Relaxed structures from a DFT study of these cases:
- Si2H6 adsorbed on Si(100)-(2×1), with one Cl on each dimer atom
- the reaction Cl* + Si2H6 → H* + SiH2(SiH3)Cl on Si(100)-(2×1), with one Cl on each dimer atom
- the reaction Si2H6 → SiH2(SiH3)* + H* (opening one of the surface's Si-Si bonds) on Si(100)-(2×1), with one Cl on each dimer atom
- the reaction Cl* + Si2H6 → SiH3* + SiH3Cl on Si(100)-(2×1), with one Cl on each dimer atom

They can include metastable forms and reference structures, such as a clean host or a free molecule. Learned potentials proposed many of the starting structures, and made any amorphous part.

A slab (Cl8H22Si58), relaxed in r2SCAN+rVV10 with the first 32 atoms held:
88
Lattice="10.8715 0 0 0 10.8715 0 0 0 30" pbc="T T F"
H 0.805 0.805 6.004
H 6.24 0.804 6
H 1.913 1.913 6.004
H 7.35 1.914 6
H 3.523 3.523 6.004
H 8.958 3.522 6
H 4.63 4.63 6.004
H 10.068 4.632 6
H 0.804 6.24 6
H 6.241 6.241 6.004
H 7.348 7.348 6.004
H 1.914 7.35 6
H 3.522 8.958 6
H 8.959 8.959 6.004
H 4.632 10.068 6
H 10.066 10.066 6.004
Si 0 0 6.927
Si 5.436 0 6.927
Si 2.718 2.718 6.927
Si 8.154 2.718 6.927
Si 0 5.436 6.927
Si 5.436 5.436 6.927
Si 2.718 8.154 6.927
Si 8.154 8.154 6.927
Si 4.077 1.359 8.286
Si 9.513 1.359 8.286
Si 1.359 4.077 8.286
Si 6.795 4.077 8.286
Si 4.077 6.795 8.286
Si 9.513 6.795 8.286
Si 1.359 9.513 8.286
Si 6.795 9.513 8.286
Si 8.134 0.021 9.644
Si 5.458 2.696 9.642
Si 10.85 2.74 9.644
Si 8.175 5.415 9.643
Si 2.696 5.458 9.643
Si 0.021 8.132 9.644
Si 5.415 8.176 9.643
Si 2.739 10.85 9.643
Si 1.356 1.356 10.924
Si 4.077 4.077 10.924
Si 6.797 6.796 10.923
Si 9.512 9.513 10.927
Si 6.795 1.359 11.078
Si 9.512 4.076 11.077
Si 1.359 6.796 11.078
Si 4.077 9.512 11.078
Si 2.716 2.718 12.244
Si 5.438 5.437 12.245
Si 0 -0.001 12.252
Si 8.153 8.153 12.251
Si 5.436 -0.001 12.475
Si 8.154 2.717 12.476
Si -0.001 5.436 12.476
Si 2.718 8.154 12.476
Si 9.577 1.294 13.732
Si 4.01 1.423 13.724
Si 1.423 4.011 13.726
Si 6.73 4.143 13.726
Si 4.144 6.73 13.726
Si 9.448 6.858 13.731
Si 6.859 9.447 13.733
Si 1.295 9.577 13.734
Si 2.217 0.504 14.946
Si 0.504 2.216 14.944
Si 4.934 3.219 14.937
Si 3.22 4.933 14.936
Si 7.65 5.938 14.944
Si 5.938 7.65 14.948
Si 10.367 8.657 14.945
Si 8.655 10.37 14.949
Cl 2.717 0.018 16.883
Cl 0.01 2.71 16.881
Cl 5.446 2.703 16.864
Cl 2.706 5.449 16.863
Cl 8.145 5.44 16.88
Cl 5.44 8.138 16.885
Cl 10.857 8.168 16.883
Cl 8.164 10.86 16.887
H 5.515 5.311 18.848
H 2.654 2.887 18.901
H 4.598 1.984 20.005
Si 3.579 3.063 20.049
Si 4.609 5.162 20.013
H 3.588 6.241 19.957
H 2.801 2.918 21.307
H 5.404 5.338 21.255

A slab (Cl8H22Si58), relaxed in r2SCAN+rVV10 with the first 32 atoms held:
88
Lattice="10.8715 0 0 0 10.8715 0 0 0 30" pbc="T T F"
H 0.805 0.805 6.004
H 6.24 0.804 6
H 1.913 1.913 6.004
H 7.35 1.914 6
H 3.523 3.523 6.004
H 8.958 3.522 6
H 4.63 4.63 6.004
H 10.068 4.632 6
H 0.804 6.24 6
H 6.241 6.241 6.004
H 7.348 7.348 6.004
H 1.914 7.35 6
H 3.522 8.958 6
H 8.959 8.959 6.004
H 4.632 10.068 6
H 10.066 10.066 6.004
Si 0 0 6.927
Si 5.436 0 6.927
Si 2.718 2.718 6.927
Si 8.154 2.718 6.927
Si 0 5.436 6.927
Si 5.436 5.436 6.927
Si 2.718 8.154 6.927
Si 8.154 8.154 6.927
Si 4.077 1.359 8.286
Si 9.513 1.359 8.286
Si 1.359 4.077 8.286
Si 6.795 4.077 8.286
Si 4.077 6.795 8.286
Si 9.513 6.795 8.286
Si 1.359 9.513 8.286
Si 6.795 9.513 8.286
Si 8.132 0.022 9.642
Si 5.458 2.696 9.643
Si 10.85 2.74 9.643
Si 8.176 5.414 9.643
Si 2.696 5.458 9.642
Si 0.022 8.132 9.643
Si 5.414 8.176 9.642
Si 2.74 10.85 9.643
Si 1.359 1.36 10.923
Si 4.077 4.078 10.922
Si 6.793 6.794 10.921
Si 9.512 9.513 10.922
Si 6.796 1.359 11.077
Si 9.513 4.076 11.077
Si 1.359 6.794 11.077
Si 4.078 9.513 11.077
Si -0.001 0.001 12.245
Si 2.717 2.721 12.244
Si 5.435 5.436 12.245
Si 8.151 8.154 12.242
Si 5.437 0 12.473
Si 8.154 2.717 12.476
Si 0.001 5.434 12.473
Si 2.719 8.152 12.473
Si 9.579 1.294 13.729
Si 4.013 1.427 13.72
Si 1.425 4.012 13.729
Si 6.729 4.142 13.725
Si 4.143 6.729 13.726
Si 9.445 6.859 13.719
Si 6.86 9.447 13.726
Si 1.295 9.577 13.721
Si 2.218 0.503 14.929
Si 0.506 2.213 14.942
Si 4.931 3.222 14.939
Si 3.221 4.934 14.942
Si 7.651 5.939 14.937
Si 5.94 7.65 14.939
Si 10.368 8.654 14.93
Si 8.659 10.366 14.94
Cl 2.737 0 16.858
Cl 0.023 2.698 16.883
Cl 5.43 2.721 16.873
Cl 2.725 5.438 16.876
Cl 8.153 5.439 16.87
Cl 5.441 8.142 16.875
Cl 10.865 8.128 16.859
Cl 8.166 10.856 16.877
H 2.844 8.372 18.796
H 10.806 10.72 18.876
H 0.938 7.369 19.876
H 1.84 0.775 20.034
Si 1.931 8.472 19.963
Si 0.845 10.543 20.033
H 2.729 8.285 21.201
H 0.047 10.631 21.284

A slab (Cl8H22Si58), relaxed in r2SCAN+rVV10 with the first 32 atoms held:
88
Lattice="10.8715 0 0 0 10.8715 0 0 0 30" pbc="T T F"
H 0.805 0.805 6.004
H 6.24 0.804 6
H 1.913 1.913 6.004
H 7.35 1.914 6
H 3.523 3.523 6.004
H 8.958 3.522 6
H 4.63 4.63 6.004
H 10.068 4.632 6
H 0.804 6.24 6
H 6.241 6.241 6.004
H 7.348 7.348 6.004
H 1.914 7.35 6
H 3.522 8.958 6
H 8.959 8.959 6.004
H 4.632 10.068 6
H 10.066 10.066 6.004
Si 0 0 6.927
Si 5.436 0 6.927
Si 2.718 2.718 6.927
Si 8.154 2.718 6.927
Si 0 5.436 6.927
Si 5.436 5.436 6.927
Si 2.718 8.154 6.927
Si 8.154 8.154 6.927
Si 4.077 1.359 8.286
Si 9.513 1.359 8.286
Si 1.359 4.077 8.286
Si 6.795 4.077 8.286
Si 4.077 6.795 8.286
Si 9.513 6.795 8.286
Si 1.359 9.513 8.286
Si 6.795 9.513 8.286
Si 8.13 0.023 9.642
Si 5.458 2.695 9.645
Si 10.849 2.739 9.645
Si 8.175 5.415 9.641
Si 2.7 5.453 9.642
Si 0.023 8.132 9.643
Si 5.413 8.18 9.643
Si 2.74 10.85 9.642
Si 1.362 1.359 10.923
Si 4.079 4.074 10.927
Si 6.794 6.798 10.917
Si 9.51 9.515 10.918
Si 6.794 1.357 11.082
Si 9.506 4.073 11.077
Si 1.365 6.792 11.071
Si 4.081 9.522 11.081
Si 10.869 0.001 12.239
Si 5.443 5.437 12.24
Si 8.152 8.156 12.239
Si 2.727 2.706 12.251
Si 5.436 0.009 12.493
Si 8.143 2.718 12.483
Si 0.004 5.429 12.46
Si 2.726 8.152 12.465
Si 9.576 1.291 13.727
Si 1.422 4.003 13.713
Si 6.706 4.138 13.734
Si 4.151 6.73 13.718
Si 9.456 6.858 13.703
Si 6.861 9.441 13.733
Si 1.298 9.574 13.707
Si 4.026 1.447 13.761
Si 2.215 0.495 14.923
Si 0.507 2.208 14.935
Si 3.216 4.933 14.916
Si 7.671 5.928 14.914
Si 5.953 7.631 14.941
Si 10.383 8.643 14.922
Si 8.675 10.348 14.928
Si 4.932 3.24 15.016
Cl 8.227 5.419 16.836
Cl 2.639 5.48 16.826
Cl 0.025 2.689 16.88
Cl 5.473 8.073 16.896
Cl 0.001 8.155 16.861
Cl 2.684 10.828 16.86
Cl 8.216 10.796 16.889
Si 5.411 3.045 17.311
H 6.694 2.335 17.513
H 5.493 4.425 17.841
H 4.303 2.321 17.983
H 5.507 10.748 18.298
Si 5.194 0.055 19.729
H 3.746 0.281 19.922
H 5.976 1.18 20.287
Cl 5.721 9.203 20.713

A slab (Cl8H22Si58), relaxed in r2SCAN+rVV10 with the first 32 atoms held:
88
Lattice="10.8715 0 0 0 10.8715 0 0 0 30" pbc="T T F"
H 0.805 0.805 6.004
H 6.24 0.804 6
H 1.913 1.913 6.004
H 7.35 1.914 6
H 3.523 3.523 6.004
H 8.958 3.522 6
H 4.63 4.63 6.004
H 10.068 4.632 6
H 0.804 6.24 6
H 6.241 6.241 6.004
H 7.348 7.348 6.004
H 1.914 7.35 6
H 3.522 8.958 6
H 8.959 8.959 6.004
H 4.632 10.068 6
H 10.066 10.066 6.004
Si 0 0 6.927
Si 5.436 0 6.927
Si 2.718 2.718 6.927
Si 8.154 2.718 6.927
Si 0 5.436 6.927
Si 5.436 5.436 6.927
Si 2.718 8.154 6.927
Si 8.154 8.154 6.927
Si 4.077 1.359 8.286
Si 9.513 1.359 8.286
Si 1.359 4.077 8.286
Si 6.795 4.077 8.286
Si 4.077 6.795 8.286
Si 9.513 6.795 8.286
Si 1.359 9.513 8.286
Si 6.795 9.513 8.286
Si 8.133 0.021 9.643
Si 5.458 2.696 9.642
Si 10.85 2.74 9.644
Si 8.175 5.415 9.643
Si 2.697 5.458 9.642
Si 0.022 8.132 9.643
Si 5.415 8.175 9.644
Si 2.738 10.851 9.644
Si 1.357 1.358 10.926
Si 4.077 4.077 10.923
Si 6.796 6.794 10.925
Si 9.512 9.513 10.924
Si 6.795 1.359 11.077
Si 9.512 4.076 11.078
Si 1.359 6.796 11.077
Si 4.077 9.512 11.077
Si 2.717 2.72 12.246
Si 5.437 5.434 12.248
Si 8.156 8.153 12.249
Si 10.87 0 12.25
Si 5.436 0 12.474
Si 8.153 2.716 12.475
Si 0.001 5.436 12.476
Si 2.718 8.153 12.475
Si 9.575 1.292 13.732
Si 4.013 1.425 13.724
Si 1.424 4.014 13.73
Si 6.73 4.14 13.729
Si 4.141 6.728 13.727
Si 9.45 6.859 13.731
Si 6.862 9.448 13.728
Si 1.293 9.576 13.729
Si 2.213 0.506 14.935
Si 0.502 2.216 14.941
Si 4.933 3.219 14.945
Si 3.222 4.933 14.945
Si 7.652 5.937 14.941
Si 5.942 7.648 14.936
Si 10.368 8.658 14.947
Si 8.654 10.369 14.951
Cl 2.711 0.021 16.873
Cl 0.01 2.704 16.88
Cl 5.423 2.718 16.88
Cl 2.731 5.431 16.881
Cl 8.143 5.448 16.88
Cl 5.451 8.136 16.876
Cl 0.002 8.172 16.883
Cl 8.148 10.854 16.887
H 5.215 0.11 18.828
H 2.916 8.062 18.803
Si 3.047 8.941 19.992
H 6.22 9.12 19.98
H 1.918 9.907 19.993
Si 5.089 10.082 20.002
H 5.19 0.03 21.236
H 2.946 8.1 21.211

A slab (Cl8H22Si58), relaxed in r2SCAN+rVV10 with the first 32 atoms held:
88
Lattice="10.8715 0 0 0 10.8715 0 0 0 30" pbc="T T F"
H 0.805 0.805 6.004
H 6.24 0.804 6
H 1.913 1.913 6.004
H 7.35 1.914 6
H 3.523 3.523 6.004
H 8.958 3.522 6
H 4.63 4.63 6.004
H 10.068 4.632 6
H 0.804 6.24 6
H 6.241 6.241 6.004
H 7.348 7.348 6.004
H 1.914 7.35 6
H 3.522 8.958 6
H 8.959 8.959 6.004
H 4.632 10.068 6
H 10.066 10.066 6.004
Si 0 0 6.927
Si 5.436 0 6.927
Si 2.718 2.718 6.927
Si 8.154 2.718 6.927
Si 0 5.436 6.927
Si 5.436 5.436 6.927
Si 2.718 8.154 6.927
Si 8.154 8.154 6.927
Si 4.077 1.359 8.286
Si 9.513 1.359 8.286
Si 1.359 4.077 8.286
Si 6.795 4.077 8.286
Si 4.077 6.795 8.286
Si 9.513 6.795 8.286
Si 1.359 9.513 8.286
Si 6.795 9.513 8.286
Si 8.133 0.021 9.642
Si 5.458 2.696 9.641
Si 10.85 2.741 9.643
Si 8.175 5.414 9.642
Si 2.697 5.458 9.642
Si 0.022 8.131 9.642
Si 5.415 8.175 9.642
Si 2.739 10.851 9.643
Si 1.358 1.359 10.923
Si 4.077 4.077 10.922
Si 6.796 6.794 10.922
Si 9.512 9.513 10.921
Si 6.795 1.359 11.076
Si 9.513 4.077 11.077
Si 1.359 6.795 11.076
Si 4.077 9.513 11.076
Si 10.87 0 12.245
Si 2.717 2.72 12.243
Si 5.437 5.434 12.245
Si 8.154 8.153 12.244
Si 5.436 0 12.471
Si 8.153 2.717 12.474
Si 0.001 5.436 12.474
Si 2.718 8.153 12.473
Si 9.577 1.293 13.726
Si 4.013 1.426 13.721
Si 1.426 4.014 13.727
Si 6.729 4.14 13.727
Si 4.141 6.728 13.724
Si 9.448 6.86 13.726
Si 6.862 9.449 13.724
Si 1.292 9.577 13.723
Si 2.213 0.506 14.929
Si 0.503 2.216 14.936
Si 4.932 3.219 14.942
Si 3.223 4.933 14.942
Si 7.651 5.938 14.937
Si 5.941 7.649 14.931
Si 10.367 8.659 14.939
Si 8.655 10.37 14.943
Cl 2.704 0.009 16.867
Cl 0.011 2.708 16.874
Cl 5.422 2.713 16.876
Cl 2.733 5.438 16.877
Cl 8.144 5.444 16.874
Cl 5.454 8.149 16.869
Cl 10.868 8.167 16.872
Cl 8.156 10.861 16.878
H 2.615 8.327 18.76
H 5.541 10.622 18.889
H 3.639 0.746 19.99
H 4.424 7.308 19.985
Si 3.464 8.442 19.973
Si 4.603 10.487 20.033
H 2.59 8.333 21.171
H 5.381 10.579 21.294

A slab (Cl7H19Si57), relaxed in r2SCAN+rVV10 with the first 32 atoms held:
83
Lattice="10.8715 0 0 0 10.8715 0 0 0 30" pbc="T T F"
H 0.805 0.805 6.004
H 6.24 0.804 6
H 1.913 1.913 6.004
H 7.35 1.914 6
H 3.523 3.523 6.004
H 8.958 3.522 6
H 4.63 4.63 6.004
H 10.068 4.632 6
H 0.804 6.24 6
H 6.241 6.241 6.004
H 7.348 7.348 6.004
H 1.914 7.35 6
H 3.522 8.958 6
H 8.959 8.959 6.004
H 4.632 10.068 6
H 10.066 10.066 6.004
Si 0 0 6.927
Si 5.436 0 6.927
Si 2.718 2.718 6.927
Si 8.154 2.718 6.927
Si 0 5.436 6.927
Si 5.436 5.436 6.927
Si 2.718 8.154 6.927
Si 8.154 8.154 6.927
Si 4.077 1.359 8.286
Si 9.513 1.359 8.286
Si 1.359 4.077 8.286
Si 6.795 4.077 8.286
Si 4.077 6.795 8.286
Si 9.513 6.795 8.286
Si 1.359 9.513 8.286
Si 6.795 9.513 8.286
Si 8.13 0.024 9.642
Si 5.458 2.696 9.644
Si 10.849 2.74 9.645
Si 8.175 5.414 9.641
Si 2.7 5.454 9.642
Si 0.023 8.131 9.642
Si 5.413 8.18 9.643
Si 2.739 10.85 9.642
Si 1.361 1.358 10.923
Si 4.078 4.074 10.927
Si 6.794 6.796 10.916
Si 9.512 9.515 10.918
Si 6.794 1.359 11.082
Si 9.505 4.074 11.079
Si 1.363 6.792 11.073
Si 4.079 9.522 11.08
Si 10.87 0.001 12.241
Si 2.726 2.706 12.249
Si 5.443 5.436 12.24
Si 8.153 8.154 12.237
Si 5.433 0.011 12.489
Si 8.143 2.72 12.485
Si 0.003 5.429 12.463
Si 2.724 8.153 12.466
Si 9.577 1.292 13.727
Si 1.422 4.001 13.713
Si 6.705 4.138 13.738
Si 4.149 6.729 13.716
Si 9.454 6.859 13.707
Si 6.859 9.442 13.724
Si 1.297 9.575 13.712
Si 4.025 1.448 13.759
Si 2.219 0.494 14.928
Si 0.508 2.206 14.937
Si 3.216 4.931 14.913
Si 7.665 5.932 14.918
Si 5.948 7.638 14.937
Si 10.377 8.649 14.925
Si 8.666 10.353 14.926
Si 4.933 3.235 15.02
Cl 8.215 5.424 16.842
Cl 2.628 5.493 16.816
Cl 0.022 2.69 16.881
Cl 5.46 8.113 16.883
Cl 10.858 8.166 16.868
Cl 2.706 10.827 16.86
Cl 8.181 10.807 16.879
Si 5.356 3.033 17.326
H 6.613 2.293 17.577
H 5.467 4.42 17.834
H 4.206 2.355 17.967

A slab (Cl7H19Si57), relaxed in r2SCAN+rVV10 with the first 32 atoms held:
83
Lattice="10.8715 0 0 0 10.8715 0 0 0 30" pbc="T T F"
H 0.805 0.805 6.004
H 6.24 0.804 6
H 1.913 1.913 6.004
H 7.35 1.914 6
H 3.523 3.523 6.004
H 8.958 3.522 6
H 4.63 4.63 6.004
H 10.068 4.632 6
H 0.804 6.24 6
H 6.241 6.241 6.004
H 7.348 7.348 6.004
H 1.914 7.35 6
H 3.522 8.958 6
H 8.959 8.959 6.004
H 4.632 10.068 6
H 10.066 10.066 6.004
Si 0 0 6.927
Si 5.436 0 6.927
Si 2.718 2.718 6.927
Si 8.154 2.718 6.927
Si 0 5.436 6.927
Si 5.436 5.436 6.927
Si 2.718 8.154 6.927
Si 8.154 8.154 6.927
Si 4.077 1.359 8.286
Si 9.513 1.359 8.286
Si 1.359 4.077 8.286
Si 6.795 4.077 8.286
Si 4.077 6.795 8.286
Si 9.513 6.795 8.286
Si 1.359 9.513 8.286
Si 6.795 9.513 8.286
Si 8.13 0.024 9.642
Si 5.459 2.695 9.645
Si 10.846 2.741 9.644
Si 8.175 5.415 9.641
Si 2.7 5.454 9.642
Si 0.023 8.132 9.642
Si 5.414 8.178 9.644
Si 2.74 10.851 9.64
Si 1.359 1.36 10.917
Si 4.08 4.076 10.926
Si 6.795 6.793 10.921
Si 9.511 9.514 10.918
Si 6.796 1.359 11.082
Si 9.503 4.074 11.08
Si 1.363 6.791 11.072
Si 4.08 9.522 11.078
Si 0 0.001 12.237
Si 2.72 2.71 12.241
Si 5.447 5.43 12.247
Si 8.153 8.156 12.239
Si 5.434 0.011 12.486
Si 8.143 2.72 12.489
Si 0.002 5.43 12.464
Si 2.725 8.152 12.463
Si 9.583 1.294 13.725
Si 4.018 1.449 13.741
Si 1.423 4.003 13.714
Si 4.153 6.732 13.712
Si 9.452 6.857 13.708
Si 6.861 9.446 13.727
Si 1.297 9.572 13.707
Si 6.705 4.131 13.755
Si 2.224 0.489 14.918
Si 0.516 2.204 14.937
Si 3.219 4.938 14.909
Si 7.663 5.933 14.924
Si 5.95 7.642 14.938
Si 10.377 8.648 14.922
Si 8.672 10.357 14.925
Si 4.918 3.227 15.019
Cl 2.657 5.517 16.815
Cl 2.737 10.809 16.841
Cl 0.043 2.693 16.883
Cl 8.214 5.436 16.851
Cl 5.465 8.122 16.883
Cl 10.866 8.165 16.863
Cl 8.212 10.831 16.879
Si 5.151 2.874 17.333
H 6.03 1.719 17.619
H 3.788 2.63 17.858
H 5.7 4.114 17.928

A slab (Cl7H17Si56), relaxed in r2SCAN+rVV10 with the first 32 atoms held:
80
Lattice="10.8715 0 0 0 10.8715 0 0 0 30" pbc="T T F"
H 0.805 0.805 6.004
H 6.24 0.804 6
H 1.913 1.913 6.004
H 7.35 1.914 6
H 3.523 3.523 6.004
H 8.958 3.522 6
H 4.63 4.63 6.004
H 10.068 4.632 6
H 0.804 6.24 6
H 6.241 6.241 6.004
H 7.348 7.348 6.004
H 1.914 7.35 6
H 3.522 8.958 6
H 8.959 8.959 6.004
H 4.632 10.068 6
H 10.066 10.066 6.004
Si 0 0 6.927
Si 5.436 0 6.927
Si 2.718 2.718 6.927
Si 8.154 2.718 6.927
Si 0 5.436 6.927
Si 5.436 5.436 6.927
Si 2.718 8.154 6.927
Si 8.154 8.154 6.927
Si 4.077 1.359 8.286
Si 9.513 1.359 8.286
Si 1.359 4.077 8.286
Si 6.795 4.077 8.286
Si 4.077 6.795 8.286
Si 9.513 6.795 8.286
Si 1.359 9.513 8.286
Si 6.795 9.513 8.286
Si 8.132 0.023 9.643
Si 5.457 2.696 9.642
Si 10.852 2.738 9.644
Si 8.175 5.414 9.642
Si 2.695 5.459 9.643
Si 0.023 8.132 9.642
Si 5.413 8.176 9.642
Si 2.74 10.849 9.643
Si 1.361 1.357 10.924
Si 4.075 4.076 10.921
Si 6.794 6.796 10.919
Si 9.513 9.513 10.919
Si 6.792 1.358 11.079
Si 9.514 4.077 11.075
Si 1.36 6.797 11.08
Si 4.077 9.513 11.078
Si 2.721 2.716 12.246
Si 5.436 5.434 12.238
Si 8.156 8.154 12.239
Si 0.003 10.866 12.244
Si 8.151 2.721 12.472
Si 10.868 5.438 12.473
Si 2.722 8.154 12.479
Si 5.435 10.869 12.478
Si 9.577 1.291 13.715
Si 4.013 1.424 13.733
Si 1.425 4.014 13.721
Si 6.735 4.156 13.721
Si 4.15 6.726 13.725
Si 9.435 6.858 13.723
Si 6.862 9.44 13.725
Si 1.296 9.578 13.734
Si 2.21 0.509 14.946
Si 0.496 2.219 14.929
Si 4.941 3.228 14.931
Si 3.223 4.932 14.935
Si 5.952 7.637 14.944
Si 10.364 8.65 14.933
Si 8.66 10.368 14.931
Si 7.658 5.933 14.961
H 8.021 5.571 16.358
Cl 2.699 0.025 16.887
Cl 8.165 -0.001 16.866
Cl 10.84 2.739 16.854
Cl 5.47 2.771 16.871
Cl 2.723 5.423 16.872
Cl 10.822 8.121 16.873
Cl 5.426 8.17 16.867

A slab (Cl8H22Si58), relaxed in r2SCAN+rVV10 with the first 32 atoms held:
88
Lattice="10.8715 0 0 0 10.8715 0 0 0 30" pbc="T T F"
H 0.805 0.805 6.004
H 6.24 0.804 6
H 1.913 1.913 6.004
H 7.35 1.914 6
H 3.523 3.523 6.004
H 8.958 3.522 6
H 4.63 4.63 6.004
H 10.068 4.632 6
H 0.804 6.24 6
H 6.241 6.241 6.004
H 7.348 7.348 6.004
H 1.914 7.35 6
H 3.522 8.958 6
H 8.959 8.959 6.004
H 4.632 10.068 6
H 10.066 10.066 6.004
Si 0 0 6.927
Si 5.436 0 6.927
Si 2.718 2.718 6.927
Si 8.154 2.718 6.927
Si 0 5.436 6.927
Si 5.436 5.436 6.927
Si 2.718 8.154 6.927
Si 8.154 8.154 6.927
Si 4.077 1.359 8.286
Si 9.513 1.359 8.286
Si 1.359 4.077 8.286
Si 6.795 4.077 8.286
Si 4.077 6.795 8.286
Si 9.513 6.795 8.286
Si 1.359 9.513 8.286
Si 6.795 9.513 8.286
Si 8.129 0.024 9.643
Si 5.457 2.697 9.642
Si 10.85 2.739 9.645
Si 8.178 5.413 9.642
Si 2.699 5.454 9.643
Si 0.022 8.131 9.641
Si 5.413 8.18 9.642
Si 2.739 10.85 9.644
Si 1.36 1.36 10.926
Si 4.078 4.073 10.927
Si 6.796 6.797 10.913
Si 9.511 9.513 10.915
Si 6.792 1.362 11.08
Si 9.51 4.074 11.081
Si 1.36 6.792 11.073
Si 4.078 9.518 11.081
Si 5.445 5.437 12.235
Si 8.155 8.152 12.235
Si 10.867 10.87 12.238
Si 2.725 2.708 12.255
Si 5.431 0.013 12.485
Si 8.143 2.722 12.483
Si 0.008 5.429 12.471
Si 2.721 8.149 12.468
Si 9.572 1.29 13.722
Si 1.433 4.006 13.728
Si 6.706 4.143 13.734
Si 4.146 6.72 13.712
Si 9.451 6.856 13.711
Si 6.861 9.448 13.713
Si 1.296 9.576 13.711
Si 4.022 1.444 13.76
Si 2.207 0.499 14.934
Si 0.494 2.213 14.932
Si 3.235 4.925 14.941
Si 7.648 5.949 14.921
Si 5.936 7.654 14.921
Si 10.379 8.646 14.924
Si 8.668 10.346 14.924
Si 4.952 3.217 15.023
Cl 2.666 5.538 16.831
Cl 10.825 2.71 16.857
Cl 8.14 5.52 16.879
Cl 5.434 8.149 16.858
Cl 10.86 8.154 16.864
Cl 2.651 10.822 16.874
Cl 8.186 10.768 16.884
Si 5.702 2.74 17.209
H 7.179 2.677 17.176
H 5.151 1.448 17.675
H 5.267 3.841 18.106
H 2.735 2.738 18.215
Si 2.753 2.914 19.681
H 3.09 4.31 20.032
H 3.717 1.976 20.295
Cl 0.879 2.489 20.405

A slab (Cl8H22Si58), relaxed in r2SCAN+rVV10 with the first 32 atoms held:
88
Lattice="10.8715 0 0 0 10.8715 0 0 0 30" pbc="T T F"
H 0.805 0.805 6.004
H 6.24 0.804 6
H 1.913 1.913 6.004
H 7.35 1.914 6
H 3.523 3.523 6.004
H 8.958 3.522 6
H 4.63 4.63 6.004
H 10.068 4.632 6
H 0.804 6.24 6
H 6.241 6.241 6.004
H 7.348 7.348 6.004
H 1.914 7.35 6
H 3.522 8.958 6
H 8.959 8.959 6.004
H 4.632 10.068 6
H 10.066 10.066 6.004
Si 0 0 6.927
Si 5.436 0 6.927
Si 2.718 2.718 6.927
Si 8.154 2.718 6.927
Si 0 5.436 6.927
Si 5.436 5.436 6.927
Si 2.718 8.154 6.927
Si 8.154 8.154 6.927
Si 4.077 1.359 8.286
Si 9.513 1.359 8.286
Si 1.359 4.077 8.286
Si 6.795 4.077 8.286
Si 4.077 6.795 8.286
Si 9.513 6.795 8.286
Si 1.359 9.513 8.286
Si 6.795 9.513 8.286
Si 8.13 0.024 9.643
Si 5.458 2.695 9.644
Si 10.849 2.739 9.645
Si 8.175 5.414 9.64
Si 2.699 5.454 9.642
Si 0.023 8.132 9.642
Si 5.413 8.181 9.644
Si 2.74 10.85 9.641
Si 1.362 1.358 10.922
Si 4.079 4.074 10.926
Si 6.794 6.795 10.916
Si 9.512 9.513 10.917
Si 6.793 1.358 11.082
Si 9.505 4.074 11.078
Si 1.363 6.793 11.072
Si 4.079 9.522 11.081
Si 10.87 0 12.239
Si 2.728 2.705 12.248
Si 5.443 5.436 12.24
Si 8.153 8.153 12.236
Si 5.433 0.011 12.491
Si 8.142 2.721 12.484
Si 0.003 5.43 12.462
Si 2.724 8.153 12.467
Si 9.576 1.292 13.722
Si 1.425 4.003 13.708
Si 6.704 4.138 13.739
Si 4.149 6.729 13.716
Si 9.453 6.857 13.707
Si 6.86 9.441 13.722
Si 1.296 9.575 13.712
Si 4.025 1.449 13.762
Si 2.216 0.496 14.928
Si 0.506 2.21 14.927
Si 3.217 4.931 14.914
Si 7.664 5.931 14.919
Si 5.949 7.639 14.937
Si 10.374 8.649 14.922
Si 8.665 10.354 14.924
Si 4.934 3.237 15.025
Cl 8.21 5.416 16.843
Cl 2.63 5.488 16.819
Cl 0.006 2.719 16.862
Cl 5.457 8.117 16.881
Cl 10.854 8.155 16.864
Cl 2.694 10.829 16.865
Cl 8.18 10.82 16.872
Si 5.362 3.017 17.33
H 6.613 2.265 17.569
H 5.477 4.397 17.856
H 4.205 2.338 17.958
H 10.74 10.726 18.766
Si 10.769 0.764 19.928
H 1.066 1.667 19.859
Cl 9.058 1.909 19.912
H 10.788 10.866 21.19
